Relaxed structures: amorphous Ti63Nb37 oxide

A learned potential made each cell by melting and quenching, and DFT then relaxed it at 0 K.

A cell of the glass, with its volume free (Nb12O70Ti20), relaxed in r2SCAN+rVV10:
102
Lattice="10.9448 0 0 0 10.9448 0 0 0 10.9448" pbc="T T T"
Nb 9.093 8.331 0.03
O 0.996 1.693 0.139
O 3.626 8.303 0.145
O 5.486 6.462 0.2
Ti 1.714 8.3 0.17
Ti 4.008 10.256 0.183
O 6.737 1.209 0.309
Ti 8.58 0.99 0.441
Nb 7.044 5.518 0.422
O 3.601 1.05 0.647
O 1.302 6.435 0.617
Nb 5.319 2.359 0.831
O 7.671 8.829 1.11
O 6.357 3.829 1.183
O 8.825 4.78 1.33
Nb 2.076 2.711 1.363
O 10.03 7.433 1.378
O 3.76 3.439 1.532
O 9.722 1.819 1.594
Nb 10.68 5.531 1.581
O 5.195 9.978 1.57
O 1.731 9.248 1.841
O 0.949 4.057 1.981
O 8.057 0.152 2.315
O 6.997 5.995 2.418
Ti 6.75 9.771 2.415
O 5.365 1.653 2.691
O 1.927 1.626 2.982
Ti 8.4 4.622 3.185
Ti 1.618 10.299 3.287
O 10.861 10.85 3.338
Nb 9.409 1.256 3.387
O 10.055 5.339 3.364
O 8.262 2.9 3.548
O 1.742 6.443 3.632
O 6.618 8.345 3.579
Nb 6.059 6.402 4.02
O 4.372 7.431 4.053
O 3.395 10.786 4.145
O 5.185 4.765 4.164
Nb 4.761 1.217 4.329
O 10.66 2.395 4.361
O 6.032 10.566 4.421
O 7.665 5.476 4.754
O 1.671 9.074 4.757
O 8.544 0.434 4.925
Nb 1.484 2.337 4.862
O 3.581 2.702 4.862
Nb 2.519 7.17 4.985
Ti 5.425 8.906 5.133
O 6.153 1.889 5.464
O 1.414 3.912 5.826
Ti 4.454 4.229 5.801
O 1.524 0.819 5.884
O 3.512 5.687 5.937
O 6.255 7.357 5.863
Ti 7.247 0.49 6.096
O 9.833 5.055 6.122
O 3.861 8.755 6.058
Ti 2.574 10.144 6.174
O 1.196 6.905 6.477
Ti 8.085 5.115 6.554
O 4.128 0.365 6.666
O 6.564 9.667 6.674
O 6.111 4.647 6.773
Ti 0.458 5.046 6.981
O 8.458 0.354 7.522
O 4.338 3.136 7.469
O 10.206 8.946 7.473
O 8.027 6.564 7.631
O 1.893 9.448 7.644
O 8.135 3.649 7.726
Nb 6.94 8.093 7.757
O 6.359 1.698 8.014
Ti 0.666 8.008 8.03
O 10.713 3.694 8.243
O 2.058 4.799 8.188
Nb 4.588 1.119 8.298
Ti 6.244 3.593 8.332
O 10.929 6.261 8.518
Ti 9.515 10.336 8.523
O 0.051 0.438 8.657
O 5.36 7.812 8.676
O 2.764 1.74 8.815
Ti 3.283 3.792 9.015
O 8.07 8.908 8.998
O 4.472 5.221 9.139
Ti 9.326 3.752 9.323
O 2.305 7.121 9.405
O 4.803 10.635 9.508
Ti 1.462 0.712 9.677
O 4.949 2.748 9.837
O 7.215 4.42 9.784
Ti 1.161 5.49 9.821
Ti 4.238 6.932 9.806
O 9.028 2.169 10.005
O 0.081 8.469 10.019
O 8.257 6.73 10.447
O 2.151 10.114 10.381
O 2.21 4 10.516
O 10.512 4.826 10.629
O 9.269 10.402 10.582

A cell of the glass, with its volume free (Nb12O70Ti20), relaxed in r2SCAN+rVV10:
102
Lattice="10.7582 0 0 0 10.7582 0 0 0 10.7582" pbc="T T T"
Nb 4.662 6.429 0.031
O 6.86 9.262 0.016
O 8.625 4.54 0.097
Ti 10.233 10.38 0.149
O 3.442 4.796 0.302
O 6.146 5.507 0.57
O 9.238 1.452 0.66
O 0.381 5.261 0.735
O 4.885 10.723 0.739
Nb 5.571 1.717 0.753
O 2.762 7.045 0.876
O 7.138 2.917 1.106
O 4.995 8.064 1.158
Ti 7.591 4.851 1.577
Nb 1.947 5.239 1.611
Ti 6.355 9.54 1.843
O 6.957 0.544 2
O 10.223 10.075 1.986
O 4.646 2.564 2.125
O 8.283 6.31 2.279
Ti 8.454 1.778 2.35
O 2.141 3.603 2.493
O 4.467 6.025 2.508
Nb 3.553 7.901 2.577
O 2.1 9.06 2.727
O 8.803 3.675 2.752
O 7.542 8.672 2.786
O 1.918 6.437 3.142
O 4.779 9.411 3.177
Ti 0.386 9.372 3.323
O 2.957 0.776 3.354
O 9.81 1.382 3.47
Ti 3.309 2.551 3.523
O 6.533 4.675 3.495
O 10.213 7.816 3.571
Nb 8.457 7.323 3.931
O 7.397 2.042 4.04
Nb 5.13 5.673 4.272
Ti 8.045 3.862 4.43
O 3.814 7.329 4.483
Ti 4.144 10.699 4.464
O 4.83 1.654 4.693
O 3.798 4.36 4.658
O 6.463 7.087 4.765
O 0.323 10.481 4.808
O 8.863 5.561 4.966
O 2.164 2.539 5.125
Ti 2.085 6.747 5.074
Ti 9.982 1.277 5.271
O 0.977 5.211 5.273
O 8.329 8.638 5.326
O 9.58 3.144 5.499
O 1.333 8.288 5.453
O 5.968 10.334 5.524
Ti 6.552 1.365 5.557
O 6.939 3.414 5.968
O 3.128 10.552 6.023
O 8.421 0.711 6.08
Ti 2.381 3.935 6.158
Ti 10.253 4.717 6.242
Nb 6.693 8.472 6.326
O 5.423 5.389 6.456
O 2.886 6.025 6.641
Ti 1.013 9.799 6.573
O 4.849 8.071 6.799
O 0.189 0.918 6.97
O 5.622 1.792 7.235
O 0.82 3.626 7.182
O 10.155 9.308 7.203
Ti 3.878 0.833 7.433
O 3.704 3.406 7.488
Nb 5.833 3.758 7.501
Ti 4.385 6.556 7.646
O 7.331 7.337 7.645
O 9.617 5.451 7.757
O 7.348 9.731 7.837
Ti 8.994 10.582 7.807
O 1.849 9.011 8.035
O 2.363 1.245 8.17
O 4.685 10.416 8.517
O 9.248 1.483 8.675
Nb 0.568 2.059 8.688
O 7.254 3.681 8.687
O 4.96 5.04 8.918
O 3.297 6.758 9.194
O 0.746 6.513 9.291
Ti 7.653 8.298 9.321
O 10.119 3.505 9.406
O 5.573 7.674 9.446
Ti 3.477 3.734 9.488
O 1.786 3.267 9.624
Nb 9.984 5.524 9.645
Nb 1.84 8.114 9.65
O 9.068 9.747 9.608
O 8.749 6.987 9.918
O 0.619 0.758 10.049
O 6.895 1.369 9.97
O 4.517 2.406 10.026
Nb 8.271 2.629 10.049
Ti 4.939 9.498 10.034
O 3.218 9.2 10.35
O 0.525 8.855 10.729

A cell of the glass, with its volume free (Nb12O70Ti20), relaxed in r2SCAN+rVV10:
102
Lattice="10.6766 0 0 0 10.6766 0 0 0 10.6766" pbc="T T T"
O 2.205 4.401 0.096
O 3.669 1.964 0.369
O 10.296 5.689 0.415
O 5.83 4.572 0.535
Nb 1.469 6.223 0.496
Nb 5.108 6.376 0.47
O 9.549 0.617 0.618
O 1.316 0.842 0.551
Nb 7.449 8.55 0.695
O 3.485 6.317 1.144
O 3.41 9.872 1.121
O 1.366 7.927 1.298
O 9.201 8.421 1.375
O 9.978 2.959 1.498
O 7.248 2.348 1.554
O 6.028 7.708 1.688
O 7.017 10.131 1.753
Nb 0.085 1.156 2.192
Nb 6.595 4.086 2.188
Ti 10.122 4.69 2.223
Ti 3.585 2.063 2.291
O 8.201 4.882 2.27
O 1.237 5.428 2.295
O 4.167 3.694 2.364
Ti 2.429 9.038 2.505
O 1.697 2.308 2.564
O 0.495 9.984 2.601
Ti 7.103 0.878 2.758
O 5.1 1.043 3.027
O 5.531 5.655 3.014
O 8.975 0.9 3.062
O 3.769 8.09 3.132
Nb 10.09 8.355 3.06
O 9.895 6.468 3.3
O 2.81 10.56 3.59
O 6.031 3.346 3.922
O 0.037 4.108 3.935
Ti 5.27 7.377 3.862
O 1.208 7.856 3.914
Ti 0.944 6.023 4.192
O 8.875 9.003 4.224
O 0.227 1.463 4.31
O 3.387 2.408 4.392
Ti 1.454 2.91 4.434
Nb 4.306 4.5 4.373
O 2.383 4.745 4.506
Nb 4.202 0.376 4.74
O 7.226 0.482 4.677
O 8.302 2.849 4.682
O 5.271 9.521 4.851
O 4.408 6.357 5.022
O 6.818 7.684 4.96
Ti 9.164 1.367 5.12
O 7.317 5.217 5.629
Nb 7.305 9.461 5.593
Ti 6.873 3.519 5.65
O 0.176 6.114 5.868
O 4.911 3.945 6.027
O 2.702 0.157 6.132
O 1.679 2.673 6.309
O 8.939 10.438 6.344
O 4.847 1.29 6.384
O 9.858 2.369 6.613
Ti 7.124 6.62 6.795
O 8.25 8.158 6.916
O 2.611 6.121 7.04
O 7.175 2.414 7.117
O 0.787 8.438 7.137
Ti 3.264 2.018 7.207
O 6.398 10.106 7.307
O 5.552 7.236 7.531
Nb 0.737 6.364 7.633
Ti 9.774 9.171 7.606
Ti 2.085 9.86 7.573
O 0.305 0.089 7.795
Ti 0.353 2.902 7.775
O 3.553 8.724 7.853
O 7.786 5.668 8.143
Nb 6.168 1.329 8.223
O 0.038 4.662 8.18
Ti 3.727 6.743 8.268
O 2.389 3.32 8.448
O 2.637 0.883 8.479
O 4.764 2.524 8.574
Ti 5.407 9.035 8.627
O 9.953 7.089 8.685
O 1.976 6.759 9.336
O 10.282 2.07 9.36
O 4.322 5.327 9.362
O 9.512 9.534 9.372
O 4.826 10.615 9.364
O 7.367 1.456 9.626
Ti 8.817 5.809 9.625
O 1.742 9.701 9.613
O 6.959 9.123 9.703
Nb 0.141 0.191 9.785
Ti 3.475 3.634 9.84
O 4.728 7.76 9.891
O 8.508 4 10.095
Ti 3.145 0.2 10.387
Ti 8.722 2.357 10.627
O 7.572 6.697 10.608
